Relaxed structures: amorphous Si58B26Al8Zr8 oxide

A learned potential made each cell by melting and quenching, and DFT then relaxed it at 0 K.

A cell of the glass, with its volume free (Al3B9O64Si20Zr3), relaxed in r2SCAN+rVV10:
99
Lattice="11.1312 0 0 0 11.1312 0 0 0 11.1312" pbc="T T T"
O 5.755 7.458 0.11
O 10.429 9.975 0.113
O 1.574 6.678 0.236
Si 11.057 6.688 0.19
O 3.368 2.058 0.491
Al 6.724 0.942 0.573
Si 2.555 7.922 0.649
O 6.967 10.39 0.77
Si 0.629 10.406 0.919
O 1.551 9.08 1.105
O 8.044 1.785 1.204
O 9.959 3.448 1.238
O 7.527 4.442 1.394
O 3.424 10.977 1.38
O 10.61 7.038 1.703
Si 5.316 7.543 1.676
Si 8.482 3.145 1.825
O 3.695 7.532 1.794
O 5.538 1.226 1.911
Si 3.928 1.337 1.867
B 7.298 5.664 1.869
O 8.119 6.649 2.097
O 8.781 9.048 2.164
Si 7.336 9.775 2.201
O 5.836 5.973 2.271
O 0.46 11.026 2.386
O 6.128 8.649 2.509
Si 9.369 7.594 2.574
O 5.642 3.389 3.055
O 3.34 1.89 3.244
O 8.271 2.998 3.448
O 7.474 10.935 3.393
O 1.246 3.576 3.484
Si 5.704 4.853 3.621
Si 0.133 0.157 3.938
O 9.727 0.515 4.024
Zr 6.182 1.569 4.011
O 9.776 4.964 4.081
O 9.772 7.642 4.098
Si 2.146 2.471 4.191
O 7.143 5.226 4.284
Si 8.435 4.262 4.517
Al 0.254 4.563 4.508
B 8.518 11.052 4.549
O 5.052 0.056 4.559
O 1.181 1.209 4.592
O 1.173 6.109 4.554
O 4.515 5.075 4.68
O 0.386 9.888 4.894
O 2.788 9.987 4.988
O 8.671 9.928 5.317
O 7.793 1.076 5.366
B 2.073 6.348 5.391
Al 9.934 8.787 5.36
O 2.921 3.126 5.49
O 5.548 2.726 5.629
B 1.625 9.747 5.63
Si 4.202 10.454 5.711
Si 4.365 3.81 5.764
O 8.321 3.62 5.983
O 0.219 3.773 6.065
O 2.897 6.531 6.315
O 4.909 9.155 6.441
Si 8.501 2.074 6.465
O 10.075 1.782 6.561
B 0 2.663 6.796
O 10.474 8.074 6.827
O 3.892 0.4 6.877
O 1.594 9.357 6.914
O 4.501 4.57 7.252
B 5.491 9.22 7.701
Si 0.52 8.5 7.822
O 7.757 1.946 7.902
O 0.755 2.338 7.901
O 6.112 10.341 8.137
B 5.156 3.785 8.27
Zr 2.706 5.82 8.303
O 1.352 7.245 8.437
Zr 4.929 0.783 8.497
O 4.457 2.717 8.641
O 5.33 8.15 8.575
O 6.427 4.031 8.736
O 1.753 4.255 8.874
B 0.925 3.179 8.957
O 0.01 9.537 8.986
Si 7.407 2.803 9.253
O 4.161 6.088 9.59
O 3.697 0.059 9.811
Si 4.746 7.559 9.943
O 8.711 3.419 9.984
O 6.535 1.668 10.09
O 0.186 2.949 10.097
B 10.621 9.127 10.175
O 10.409 7.789 10.335
O 3.447 8.395 10.5
O 10.464 5.332 10.706
Si 10.119 3.764 10.778
O 1.32 0.335 11.032
Si 2.9 0.55 11.091

A cell of the glass, with its volume free (Al3B9O66Si21Zr3), relaxed in r2SCAN+rVV10:
102
Lattice="11.1154 0 0 0 11.1154 0 0 0 11.1154" pbc="T T T"
Si 4.885 0.066 0.044
Si 7.228 9.393 0.075
Zr 2.983 8.788 0.241
O 1.169 3.629 0.32
O 1.601 7.363 0.273
O 10.508 8.733 0.518
O 6.171 10.454 0.682
O 6.362 6.026 0.891
O 8.837 1.405 0.971
O 7.789 8.289 1.062
O 1.681 1.495 1.193
O 4.297 7.736 1.177
O 3.728 10.905 1.152
B 1.806 2.88 1.262
O 1.644 9.878 1.639
Si 7.461 6.886 1.793
Si 2.347 0.227 1.92
Si 5.155 6.556 1.905
Al 11.045 9.369 2.031
O 8.886 6.245 2.177
O 2.585 3.416 2.259
O 10.425 10.921 2.338
Si 9.252 0.868 2.428
O 4.18 5.45 2.488
O 6.281 7.213 2.93
O 7.96 0.174 3.198
Si 3.565 4.188 3.29
O 2.739 0.533 3.428
O 9.822 2.022 3.447
O 10.927 8.391 3.433
Si 9.01 5.666 3.71
O 4.815 3.308 3.858
O 7.668 4.807 3.863
O 10.341 4.829 4.184
O 2.77 4.732 4.585
B 10.055 1.578 4.726
O 9.048 6.981 4.684
Si 10.016 8.278 4.742
Si 3.464 0.25 4.844
O 4.396 10.045 4.789
Si 8.166 10.873 4.761
B 5.21 2.52 4.929
O 9.021 9.544 4.914
O 0.191 1.552 5.246
O 4.4 1.48 5.301
O 8.974 1.026 5.43
Al 7.316 4.279 5.458
B 10.245 4.351 5.479
O 6.381 2.774 5.611
O 6.098 8.197 5.595
O 6.785 10.794 5.601
O 1.485 6.605 5.84
O 2.26 0 5.878
Si 2.761 5.618 5.934
Si 5.58 9.712 5.857
O 8.982 3.962 5.999
O 4.08 6.577 6.049
O 10.959 8.296 6.079
O 6.519 5.561 6.307
O 0.1 4.238 6.409
Si 5.632 6.854 6.37
B 1.013 7.725 6.445
Si 1.108 0.965 6.457
O 1.852 2.176 7.195
O 2.825 4.662 7.241
O 5.076 9.881 7.367
O 0.266 0.048 7.494
O 1.764 8.295 7.451
Zr 7.533 1.598 7.685
O 9.731 2.077 7.803
O 9.575 6.042 7.782
O 8.63 10.981 7.842
O 5.796 7.395 7.993
Si 2.301 3.41 8.107
Zr 9.967 4.098 8.071
O 5.588 1.667 8.152
Si 10.05 0.534 8.255
O 7.744 3.731 8.274
B 9.639 7.023 8.668
B 2.126 8.497 8.706
O 8.541 7.867 8.848
Al 4.902 8.964 8.8
O 1.01 3.867 9.007
Si 7.072 7.247 9.046
O 3.428 2.911 9.139
B 6.907 4.412 9.117
O 3.367 8.111 9.203
Si 4.97 2.493 9.38
O 7.206 5.727 9.456
O 10.752 7.145 9.464
O 5.771 3.884 9.642
O 7.717 1.512 9.709
O 1.315 9.107 9.689
O 10.264 0.637 9.873
O 6.392 8.502 9.981
O 4.323 10.155 10.032
O 10.198 3.996 10.176
B 0.397 3.798 10.314
Si 8.797 0.74 10.609
Si 0.337 8.034 10.593
O 8.419 10.269 10.655
O 4.967 1.6 10.76

A cell of the glass, with its volume free (Al3B9O64Si20Zr3), relaxed in r2SCAN+rVV10:
99
Lattice="11.2104 0 0 0 11.2104 0 0 0 11.2104" pbc="T T T"
O 9.642 2.889 0.294
B 8.551 3.7 0.377
O 1.089 3.502 0.704
O 3.093 5.4 0.681
O 5.805 5.068 0.764
O 10.941 7.323 0.81
O 8.561 4.939 0.917
O 3.919 9.384 0.872
O 7.511 7.78 1.068
Al 7.304 5.928 1.537
Si 4.366 5.601 1.553
O 4.792 7.106 1.854
Si 4.501 8.673 2.13
B 7.257 8.881 2.054
Si 0.119 7.267 2.382
O 6.031 9.193 2.464
O 8.354 9.54 2.452
O 1.505 8.111 2.555
O 0.342 5.757 2.885
O 4.391 4.822 2.953
O 6.913 5.692 3.196
O 10.122 7.859 3.307
O 3.579 8.827 3.465
B 2.251 8.524 3.622
O 10.559 10.411 3.622
Si 9.422 9.28 3.656
B 0.515 4.969 3.973
Si 5.636 5.11 3.993
O 1.511 0.581 4.096
O 3.537 1.955 4.081
O 10.703 4.203 4.442
O 10.233 1.624 4.457
B 2.255 1.659 4.486
Si 11.174 0.316 4.609
O 5.826 3.586 4.585
O 1.739 4.992 4.638
O 1.649 8.593 4.857
O 5.087 6.202 5.047
Si 4.604 2.663 5.127
O 8.619 9.311 5.05
Si 10.089 2.979 5.327
O 1.637 2.493 5.399
O 8.551 3.381 5.659
Si 2.175 3.964 5.826
O 6.337 8.346 5.925
O 5.138 1.401 5.976
O 3.754 3.747 6.04
O 11.11 11 6.144
Si 5.133 7.32 6.206
O 3.773 8.194 6.307
Si 2.183 8.332 6.366
Si 7.674 9.146 6.366
O 10.734 2.775 6.778
O 7.566 5.448 6.918
O 1.546 6.941 6.891
O 7.24 10.559 7.046
Si 7.957 3.873 7.098
O 1.487 4.559 7.202
B 0.901 5.847 7.238
O 8.51 8.191 7.395
O 1.623 9.467 7.358
Zr 6.127 0.947 7.565
O 7.005 2.672 7.609
O 10.791 5.716 7.589
O 5.276 6.576 7.619
Si 0.486 10.605 7.591
Al 10.752 3.895 8.055
Zr 8.839 6.407 8.149
O 1.213 0.658 8.285
O 9.017 4.139 8.358
O 10.486 10.132 8.595
O 4.819 1.328 9.033
Si 4.915 5.872 9.003
O 3.528 5.099 9.069
O 6.077 4.757 9.374
O 10.542 7.879 9.406
O 4.179 9.1 9.365
B 9.988 9.163 9.404
O 0.243 3.523 9.578
O 2.711 2.345 9.711
Si 1.692 0.985 9.8
B 4.112 2.154 9.813
O 8.022 6.815 9.925
B 5.188 8.397 9.868
O 0.961 6.033 10.035
O 5.092 7.035 10.132
O 6.411 8.997 10.178
O 8.933 9.34 10.288
Zr 2.126 4.499 10.42
O 2.635 11.153 10.465
Si 0.475 7.459 10.56
Si 7.765 8.24 10.608
O 1.565 8.592 10.581
Al 3.018 9.508 10.616
O 0.374 1.252 10.714
Si 6.015 3.922 10.744
O 4.692 2.985 10.769
Si 11.167 2.784 11.047
O 7.37 3.145 11.081

A cell of the glass, with its volume free (Al2B10O66Si21Zr3), relaxed in r2SCAN+rVV10:
102
Lattice="11.3743 0 0 0 11.3743 0 0 0 11.3743" pbc="T T T"
Si 8.347 6.932 0.018
O 8.743 5.394 0.24
Si 2.973 3.961 0.443
O 6.645 9.712 0.519
Si 5.591 10.934 0.493
O 8.166 2.868 0.614
Si 10.156 9.214 0.723
O 0.282 1.022 0.918
Si 6.986 1.886 1.131
O 1.454 3.428 1.149
O 10.504 3.8 1.3
Si 8.915 4.159 1.259
O 7.488 7.422 1.311
O 0.198 8.908 1.423
B 0.323 4.417 1.472
O 5.727 2.801 1.556
O 3.998 4.396 1.613
Si 7.439 8.996 1.732
O 2.562 10.08 1.678
O 8.979 9.556 1.799
Si 1.198 1.894 1.901
O 0.688 5.573 1.912
O 5.066 11.269 1.956
O 2.685 1.415 2.074
B 5.154 3.876 2.161
O 7.566 1.008 2.365
Si 1.435 9.047 2.447
Al 3.51 0.02 2.617
O 8.32 4.515 2.728
O 2.171 7.697 2.752
O 6.693 9.237 3.123
O 0.442 2.101 3.308
O 5.74 4.435 3.258
O 0.937 9.897 3.708
Zr 1.715 6.002 3.783
O 2.611 4.212 3.917
Si 7.225 4.161 3.901
Si 7.492 1.094 3.985
O 3.533 11.28 4.313
O 7.537 2.655 4.371
O 8.79 0.296 4.56
O 6.128 0.532 4.606
O 11.316 5.662 4.693
Si 6.6 9.001 4.721
Si 0.5 1.906 4.918
B 2.898 3.469 4.984
O 6.596 7.417 4.96
B 8.988 10.415 5.093
Si 0.445 10.185 5.234
O 7.36 5.003 5.261
O 10.223 9.904 5.317
Si 4.822 11.187 5.263
O 0.65 0.402 5.432
O 2.355 6.787 5.414
O 5.276 9.624 5.395
O 7.918 9.625 5.41
O 1.855 2.614 5.54
O 10.557 2.597 5.517
O 9.141 6.87 5.585
O 4.007 3.328 5.726
Si 7.575 6.492 5.83
Si 10.443 5.996 5.967
O 1.22 9.298 6.304
O 4.473 0.501 6.674
Al 1.758 7.701 6.711
O 9.92 4.732 6.853
Si 10.073 3.123 6.971
O 0.028 6.869 7.079
Zr 3.342 2.056 7.181
O 8.7 2.4 7.387
O 7.251 6.727 7.406
O 8.176 0.1 7.851
B 7.867 1.455 7.876
O 1.704 1.388 8.146
O 11.211 2.841 8.07
O 2.603 7.391 8.194
O 6.653 1.855 8.397
B 10.804 7.089 8.381
O 9.54 7.517 8.376
O 7.585 9.21 8.384
B 7.296 10.53 8.373
Si 7.941 7.654 8.543
B 0.504 1.762 8.615
O 3.666 3.395 8.677
B 5.761 0.919 8.87
O 6.094 10.96 8.892
O 4.515 1.324 9.295
O 0.166 6.867 9.477
O 11.246 1.143 9.675
B 3.938 2.549 9.684
Zr 2.085 6.879 9.943
O 7.526 7.09 10.004
O 1.659 10.853 10.678
Si 0.212 0.175 10.904
O 2.571 5.178 10.884
O 3.541 2.692 10.989
O 2.62 8.414 11.042
O 4.27 10.513 11.014
O 10.411 10.443 11.065
O 6.445 0.873 11.349
O 9.654 7.898 11.303
Si 2.807 9.961 11.357

A cell of the glass, with its volume free (Al3B9O64Si21Zr2), relaxed in r2SCAN+rVV10:
99
Lattice="10.8881 0 0 0 10.8881 0 0 0 10.8881" pbc="T T T"
Si 3.892 3.735 0.012
O 9.584 9.309 0.022
O 7.316 10.245 0.134
B 8.622 10.323 0.113
O 9.339 0.628 0.15
O 5.476 3.561 0.304
O 8.639 6.932 0.25
O 1.164 0.141 0.368
B 0.873 6.256 0.501
Si 8.753 2.084 0.642
O 7.818 4.4 0.804
O 0.464 5.012 0.904
O 0.266 7.387 0.997
Si 9.655 7.933 0.982
O 10.027 2.793 1.295
O 3.171 3.802 1.444
Si 6.317 4.381 1.446
O 5.748 5.876 1.518
O 5.086 10.011 1.458
O 7.546 1.68 1.638
Si 1.708 0.028 1.879
Si 10.816 3.985 2.044
O 2.548 9.547 2.006
B 5.564 7.083 2.09
O 4.307 7.608 2.1
O 2.674 1.284 2.211
Si 4.064 9.186 2.442
O 9.18 8.279 2.464
Si 2.647 2.843 2.644
O 6.614 7.798 2.624
O 1.124 3.323 2.878
O 6.261 3.704 2.887
O 0.479 0.014 2.964
O 7.674 10.262 2.956
Si 7.383 0.953 3.066
O 9.873 4.675 3.151
Si 7.802 8.676 3.227
O 5.933 1.048 3.822
O 3.54 3.058 3.941
O 4.284 9.467 4.003
O 8.511 1.624 4.059
Al 5.109 3.72 4.149
Si 0.577 0.023 4.593
Si 9.847 4.969 4.734
O 5.019 5.334 4.782
O 7.931 8.413 4.815
O 9.829 6.577 4.885
O 1.731 9.949 5.117
O 0.978 1.509 5.15
O 9.942 10.651 5.198
Si 5.841 0.99 5.449
O 8.455 4.366 5.368
Si 8.796 0.883 5.477
Al 3.429 9.838 5.451
O 0.154 4.347 5.63
O 5.583 2.665 5.665
Si 8.789 7.445 5.776
B 4.33 5.634 5.901
O 7.297 0.52 6.029
O 3.504 6.713 6.029
O 4.683 0.117 6.165
B 7.74 4.987 6.356
O 7.822 6.344 6.521
O 9.458 1.866 6.65
Zr 0.782 2.754 6.592
O 9.664 8.308 6.819
O 4.437 4.774 6.988
Si 5.507 3.577 7.103
O 3.307 9.033 7.073
O 6.973 4.208 7.199
O 1.215 7.237 7.2
Si 2.825 7.477 7.288
O 2.472 2.97 7.534
B 9.756 1.237 7.883
Si 10.805 7.911 7.9
O 5.718 8.941 7.994
Al 4.436 10.193 8.124
O 3.085 0.527 8.235
O 5.009 2.489 8.166
O 0.105 1.705 8.388
O 9.219 0.179 8.451
Si 3.427 2.067 8.51
O 3.341 6.981 8.729
O 0.509 9.191 8.694
O 7.431 7.528 8.834
O 10.036 6.89 8.918
B 6.269 8.26 9.004
O 8.267 5.052 9.405
Si 8.547 6.646 9.542
Zr 0.114 10.821 9.641
O 4.999 10.751 9.741
B 2.96 6.165 9.765
O 3.231 2.531 10.052
O 8.361 2.797 10.114
O 3.743 5.109 10.067
O 5.775 8.325 10.325
B 8.106 4.124 10.364
O 1.818 6.47 10.443
Si 5.711 9.872 10.858

A cell of the glass, with its volume free (Al3B9O64Si20Zr3), relaxed in r2SCAN+rVV10:
99
Lattice="11.0334 0 0 0 11.0334 0 0 0 11.0334" pbc="T T T"
B 0.476 7.471 0.029
O 7.965 7.807 0.094
Al 4.427 6.854 0.184
O 10.268 7.937 0.279
Si 1.523 2.708 0.421
Al 9.132 6.457 0.514
Si 6.161 4.376 0.577
O 0.645 6.239 0.575
O 2.951 3.462 0.694
O 2.951 6.306 0.774
Si 5.529 9.465 0.77
Zr 9.122 9.497 1.052
B 1.801 5.831 1.201
O 5.169 8.005 1.222
O 4.424 10.519 1.336
B 3.951 2.969 1.473
O 7.365 4.871 1.509
O 6.942 10.01 1.458
O 5.167 3.55 1.565
O 10.713 10.283 1.75
O 0.708 2.415 1.812
O 8.454 0.602 1.969
B 7.167 0.24 2.079
O 3.684 1.845 2.224
O 1.647 4.978 2.277
O 9.253 6.29 2.252
Si 4.547 0.547 2.563
O 9.434 3.648 2.612
O 6.151 0.888 2.689
Si 8.471 4.954 2.695
Al 9.845 0.1 3.003
Si 10.764 2.834 3.083
B 2.524 5.158 3.309
O 2.842 6.463 3.538
O 8.927 9.641 3.456
O 10.421 1.44 3.822
O 4.003 0.011 3.987
O 3.103 4.142 4.03
O 7.652 5.079 4.103
O 0.304 3.723 4.334
O 7.345 7.655 4.346
O 5.176 6.196 4.593
O 3.953 8.531 4.639
Si 8.23 8.938 4.726
Si 3.754 6.936 4.783
Si 6.778 6.215 4.855
B 3.259 3.374 5.155
Si 3.831 10.02 5.197
O 7.186 10.029 5.378
O 2.264 2.505 5.546
Si 0.822 3.226 5.785
O 9.373 8.565 5.774
O 4.364 3.494 5.96
O 2.816 6.523 6.046
O 2.437 10.194 6.009
O 5.005 10.303 6.346
O 6.896 6.036 6.457
B 6.387 10.019 6.456
O 10.864 2.261 6.61
O 0.241 7.006 6.646
O 1.157 4.552 6.659
Si 1.534 6.074 6.916
Si 10.376 8.308 6.993
B 1.753 9.563 7.003
O 0.407 9.55 7.062
O 4.91 7.74 7.217
Si 4.572 3.568 7.574
Si 5.797 6.436 7.609
O 6.728 9.732 7.75
B 10.188 2.292 7.795
O 4.842 5.141 7.927
O 5.899 2.743 8.034
O 2.497 8.851 7.968
O 9.681 1.1 8.288
O 9.5 8.187 8.335
O 3.35 2.815 8.392
O 10.021 3.474 8.476
O 1.945 6.288 8.488
Zr 4.673 9.413 8.47
O 3.614 0.078 8.74
O 6.72 6.999 8.822
Si 2.353 7.684 9.154
Zr 7.795 8.55 9.275
Si 3.389 1.525 9.444
O 7.28 1.08 9.454
Si 6.193 2.253 9.558
Si 8.876 0.965 9.708
O 3.86 7.817 9.749
Si 10.028 3.664 10.11
O 1.295 8.178 10.245
O 5.837 9.554 10.184
O 4.807 1.753 10.26
O 8.949 10.443 10.265
O 2.08 1.511 10.437
O 6.804 3.392 10.496
O 9.348 5.051 10.535
O 9.404 2.202 10.634
O 0.556 3.649 10.575
O 5.446 5.556 10.847
